Relaxed structures from a DFT study of GaP (F-43m); in tension along [100]

They can include metastable forms, forms that only their symmetry keeps from distorting, and reference structures, such as a clean host or a free molecule. Many lattices were held, and may come from another functional.

The crystal (GaP), relaxed in r2SCAN with its tensile strain held at 1% and its other strains free:
{"group": "I-4m2", "cell": {"a": 3.844, "c": 5.507}, "sites": [["Ga", "2a", 0, 0, 0], ["P", "2d", 0, 0.5, 0.75]]}

The crystal (GaP), relaxed in r2SCAN with its tensile strain held at 2.5% and its other strains free:
{"group": "I-4m2", "cell": {"a": 3.828, "c": 5.589}, "sites": [["Ga", "2a", 0, 0, 0], ["P", "2d", 0, 0.5, 0.75]]}

The crystal (GaP), relaxed in r2SCAN with its tensile strain held at 5% and its other strains free:
{"group": "I-4m2", "cell": {"a": 3.803, "c": 5.725}, "sites": [["Ga", "2a", 0, 0, 0], ["P", "2d", 0, 0.5, 0.75]]}

The crystal (GaP), relaxed in r2SCAN with its tensile strain held at 7.5% and its other strains free:
{"group": "I-4m2", "cell": {"a": 3.781, "c": 5.861}, "sites": [["Ga", "2a", 0, 0, 0], ["P", "2d", 0, 0.5, 0.75]]}

The crystal (GaP), relaxed in r2SCAN with its tensile strain held at 10% and its other strains free:
{"group": "I-4m2", "cell": {"a": 3.762, "c": 5.997}, "sites": [["Ga", "2a", 0, 0, 0], ["P", "2d", 0, 0.5, 0.75]]}

The crystal (GaP), relaxed in r2SCAN with its tensile strain held at 12.5% and its other strains free:
{"group": "I-4m2", "cell": {"a": 3.746, "c": 6.134}, "sites": [["Ga", "2a", 0, 0, 0], ["P", "2d", 0, 0.5, 0.75]]}

The crystal (GaP), relaxed in r2SCAN with its tensile strain held at 15% and its other strains free:
{"group": "I-4m2", "cell": {"a": 3.732, "c": 6.27}, "sites": [["Ga", "2a", 0, 0, 0], ["P", "2d", 0, 0.5, 0.75]]}

The crystal (GaP), relaxed in r2SCAN with its tensile strain held at 17.5% and its other strains free:
{"group": "I-4m2", "cell": {"a": 3.721, "c": 6.406}, "sites": [["Ga", "2a", 0, 0, 0], ["P", "2d", 0, 0.5, 0.75]]}

The crystal (GaP), relaxed in r2SCAN with its tensile strain held at 20% and its other strains free:
{"group": "I-4m2", "cell": {"a": 3.713, "c": 6.543}, "sites": [["Ga", "2a", 0, 0, 0], ["P", "2d", 0, 0.5, 0.75]]}

The crystal (GaP), relaxed in r2SCAN with its tensile strain held at 22.5% and its other strains free:
{"group": "I-4m2", "cell": {"a": 3.706, "c": 6.679}, "sites": [["Ga", "2a", 0, 0, 0], ["P", "2d", 0, 0.5, 0.75]]}

The crystal (GaP), relaxed in r2SCAN with its tensile strain held at 25% and its other strains free:
{"group": "I-4m2", "cell": {"a": 3.701, "c": 6.815}, "sites": [["Ga", "2a", 0, 0, 0], ["P", "2d", 0, 0.5, 0.75]]}

The crystal (GaP), relaxed in r2SCAN with its tensile strain held at 27.5% and its other strains free:
{"group": "I-4m2", "cell": {"a": 3.694, "c": 6.952}, "sites": [["Ga", "2a", 0, 0, 0], ["P", "2d", 0, 0.5, 0.75]]}

The crystal (GaP), relaxed in r2SCAN with its tensile strain held at 30% and its other strains free:
{"group": "I-4m2", "cell": {"a": 3.685, "c": 7.088}, "sites": [["Ga", "2a", 0, 0, 0], ["P", "2d", 0, 0.5, 0.75]]}

The crystal (GaP), relaxed in r2SCAN with its tensile strain held at 37.5% and its other strains free:
{"group": "I-4m2", "cell": {"a": 3.628, "c": 7.497}, "sites": [["Ga", "2a", 0, 0, 0], ["P", "2d", 0, 0.5, 0.75]]}

The crystal (GaP), relaxed in r2SCAN with its tensile strain held at 35% and its other strains free:
{"group": "I-4m2", "cell": {"a": 3.654, "c": 7.36}, "sites": [["Ga", "2a", 0, 0, 0], ["P", "2d", 0, 0.5, 0.75]]}

The crystal (GaP), relaxed in r2SCAN with its tensile strain held at 32.5% and its other strains free:
{"group": "I-4m2", "cell": {"a": 3.671, "c": 7.224}, "sites": [["Ga", "2a", 0, 0, 0], ["P", "2d", 0, 0.5, 0.75]]}

The crystal (GaP), relaxed in PBEsol with its tensile strain held at 1% and its other strains free:
{"group": "I-4m2", "cell": {"a": 3.836, "c": 5.495}, "sites": [["Ga", "2a", 0, 0, 0], ["P", "2d", 0, 0.5, 0.75]]}

The crystal (GaP), relaxed in PBEsol with its tensile strain held at 2.5% and its other strains free:
{"group": "I-4m2", "cell": {"a": 3.819, "c": 5.577}, "sites": [["Ga", "2a", 0, 0, 0], ["P", "2d", 0, 0.5, 0.75]]}

The crystal (GaP), relaxed in PBEsol with its tensile strain held at 5% and its other strains free:
{"group": "I-4m2", "cell": {"a": 3.794, "c": 5.713}, "sites": [["Ga", "2a", 0, 0, 0], ["P", "2d", 0, 0.5, 0.75]]}

The crystal (GaP), relaxed in PBEsol with its tensile strain held at 7.5% and its other strains free:
{"group": "I-4m2", "cell": {"a": 3.771, "c": 5.849}, "sites": [["Ga", "2a", 0, 0, 0], ["P", "2d", 0, 0.5, 0.75]]}

The crystal (GaP), relaxed in PBEsol with its tensile strain held at 10% and its other strains free:
{"group": "I-4m2", "cell": {"a": 3.751, "c": 5.985}, "sites": [["Ga", "2a", 0, 0, 0], ["P", "2d", 0, 0.5, 0.75]]}

The crystal (GaP), relaxed in PBEsol with its tensile strain held at 12.5% and its other strains free:
{"group": "I-4m2", "cell": {"a": 3.735, "c": 6.121}, "sites": [["Ga", "2a", 0, 0, 0], ["P", "2d", 0, 0.5, 0.75]]}

The crystal (GaP), relaxed in PBEsol with its tensile strain held at 15% and its other strains free:
{"group": "I-4m2", "cell": {"a": 3.718, "c": 6.257}, "sites": [["Ga", "2a", 0, 0, 0], ["P", "2d", 0, 0.5, 0.75]]}

The crystal (GaP), relaxed in PBEsol with its tensile strain held at 17.5% and its other strains free:
{"group": "I-4m2", "cell": {"a": 3.705, "c": 6.393}, "sites": [["Ga", "2a", 0, 0, 0], ["P", "2d", 0, 0.5, 0.75]]}

The crystal (GaP), relaxed in PBEsol with its tensile strain held at 20% and its other strains free:
{"group": "I-4m2", "cell": {"a": 3.696, "c": 6.529}, "sites": [["Ga", "2a", 0, 0, 0], ["P", "2d", 0, 0.5, 0.75]]}

The crystal (GaP), relaxed in PBEsol with its tensile strain held at 22.5% and its other strains free:
{"group": "I-4m2", "cell": {"a": 3.685, "c": 6.665}, "sites": [["Ga", "2a", 0, 0, 0], ["P", "2d", 0, 0.5, 0.75]]}

The crystal (GaP), relaxed in PBEsol with its tensile strain held at 25% and its other strains free:
{"group": "I-4m2", "cell": {"a": 3.674, "c": 6.801}, "sites": [["Ga", "2a", 0, 0, 0], ["P", "2d", 0, 0.5, 0.75]]}

The crystal (GaP), relaxed in PBEsol with its tensile strain held at 27.5% and its other strains free:
{"group": "I-4m2", "cell": {"a": 3.657, "c": 6.937}, "sites": [["Ga", "2a", 0, 0, 0], ["P", "2d", 0, 0.5, 0.75]]}

The crystal (GaP), relaxed in PBEsol with its tensile strain held at 32.5% and its other strains free:
{"group": "I-4m2", "cell": {"a": 3.615, "c": 7.209}, "sites": [["Ga", "2a", 0, 0, 0], ["P", "2d", 0, 0.5, 0.75]]}

The crystal (GaP), relaxed in PBEsol with its tensile strain held at 35% and its other strains free:
{"group": "I-4m2", "cell": {"a": 3.572, "c": 7.345}, "sites": [["Ga", "2a", 0, 0, 0], ["P", "2d", 0, 0.5, 0.75]]}

The crystal (GaP), relaxed in PBEsol with its tensile strain held at 30% and its other strains free:
{"group": "I-4m2", "cell": {"a": 3.639, "c": 7.073}, "sites": [["Ga", "2a", 0, 0, 0], ["P", "2d", 0, 0.5, 0.75]]}

The crystal (GaP), relaxed in RPBE with the lattice free:
{"group": "F-43m", "cell": {"a": 5.555}, "sites": [["Ga", "4a", 0, 0, 0], ["P", "4c", 0.25, 0.25, 0.25]]}

The crystal (GaP), relaxed in RPBE with its tensile strain held at 1% and its other strains free:
{"group": "I-4m2", "cell": {"a": 3.917, "c": 5.611}, "sites": [["Ga", "2a", 0, 0, 0], ["P", "2d", 0, 0.5, 0.75]]}

The crystal (GaP), relaxed in RPBE with its tensile strain held at 2.5% and its other strains free:
{"group": "I-4m2", "cell": {"a": 3.901, "c": 5.694}, "sites": [["Ga", "2a", 0, 0, 0], ["P", "2d", 0, 0.5, 0.75]]}

The crystal (GaP), relaxed in RPBE with its tensile strain held at 5% and its other strains free:
{"group": "I-4m2", "cell": {"a": 3.877, "c": 5.833}, "sites": [["Ga", "2a", 0, 0, 0], ["P", "2d", 0, 0.5, 0.75]]}

The crystal (GaP), relaxed in RPBE with its tensile strain held at 7.5% and its other strains free:
{"group": "I-4m2", "cell": {"a": 3.858, "c": 5.972}, "sites": [["Ga", "2a", 0, 0, 0], ["P", "2d", 0, 0.5, 0.75]]}

The crystal (GaP), relaxed in RPBE with its tensile strain held at 10% and its other strains free:
{"group": "I-4m2", "cell": {"a": 3.841, "c": 6.111}, "sites": [["Ga", "2a", 0, 0, 0], ["P", "2d", 0, 0.5, 0.75]]}

The crystal (GaP), relaxed in RPBE with its tensile strain held at 12.5% and its other strains free:
{"group": "I-4m2", "cell": {"a": 3.825, "c": 6.25}, "sites": [["Ga", "2a", 0, 0, 0], ["P", "2d", 0, 0.5, 0.75]]}

The crystal (GaP), relaxed in RPBE with its tensile strain held at 15% and its other strains free:
{"group": "I-4m2", "cell": {"a": 3.813, "c": 6.389}, "sites": [["Ga", "2a", 0, 0, 0], ["P", "2d", 0, 0.5, 0.75]]}

The crystal (GaP), relaxed in RPBE with its tensile strain held at 17.5% and its other strains free:
{"group": "I-4m2", "cell": {"a": 3.803, "c": 6.527}, "sites": [["Ga", "2a", 0, 0, 0], ["P", "2d", 0, 0.5, 0.75]]}

The crystal (GaP), relaxed in RPBE with its tensile strain held at 20% and its other strains free:
{"group": "I-4m2", "cell": {"a": 3.797, "c": 6.666}, "sites": [["Ga", "2a", 0, 0, 0], ["P", "2d", 0, 0.5, 0.75]]}

The crystal (GaP), relaxed in RPBE with its tensile strain held at 22.5% and its other strains free:
{"group": "I-4m2", "cell": {"a": 3.791, "c": 6.805}, "sites": [["Ga", "2a", 0, 0, 0], ["P", "2d", 0, 0.5, 0.75]]}

The crystal (GaP), relaxed in RPBE with its tensile strain held at 25% and its other strains free:
{"group": "I-4m2", "cell": {"a": 3.785, "c": 6.944}, "sites": [["Ga", "2a", 0, 0, 0], ["P", "2d", 0, 0.5, 0.75]]}

The crystal (GaP), relaxed in RPBE with its tensile strain held at 27.5% and its other strains free:
{"group": "I-4m2", "cell": {"a": 3.779, "c": 7.083}, "sites": [["Ga", "2a", 0, 0, 0], ["P", "2d", 0, 0.5, 0.75]]}

The crystal (GaP), relaxed in RPBE with its tensile strain held at 30% and its other strains free:
{"group": "I-4m2", "cell": {"a": 3.768, "c": 7.222}, "sites": [["Ga", "2a", 0, 0, 0], ["P", "2d", 0, 0.5, 0.75]]}

The crystal (GaP), relaxed in RPBE with its tensile strain held at 35% and its other strains free:
{"group": "I-4m2", "cell": {"a": 3.74, "c": 7.5}, "sites": [["Ga", "2a", 0, 0, 0], ["P", "2d", 0, 0.5, 0.75]]}

The crystal (GaP), relaxed in RPBE with its tensile strain held at 37.5% and its other strains free:
{"group": "I-4m2", "cell": {"a": 3.711, "c": 7.638}, "sites": [["Ga", "2a", 0, 0, 0], ["P", "2d", 0, 0.5, 0.75]]}

The crystal (GaP), relaxed in RPBE with its tensile strain held at 32.5% and its other strains free:
{"group": "I-4m2", "cell": {"a": 3.754, "c": 7.361}, "sites": [["Ga", "2a", 0, 0, 0], ["P", "2d", 0, 0.5, 0.75]]}
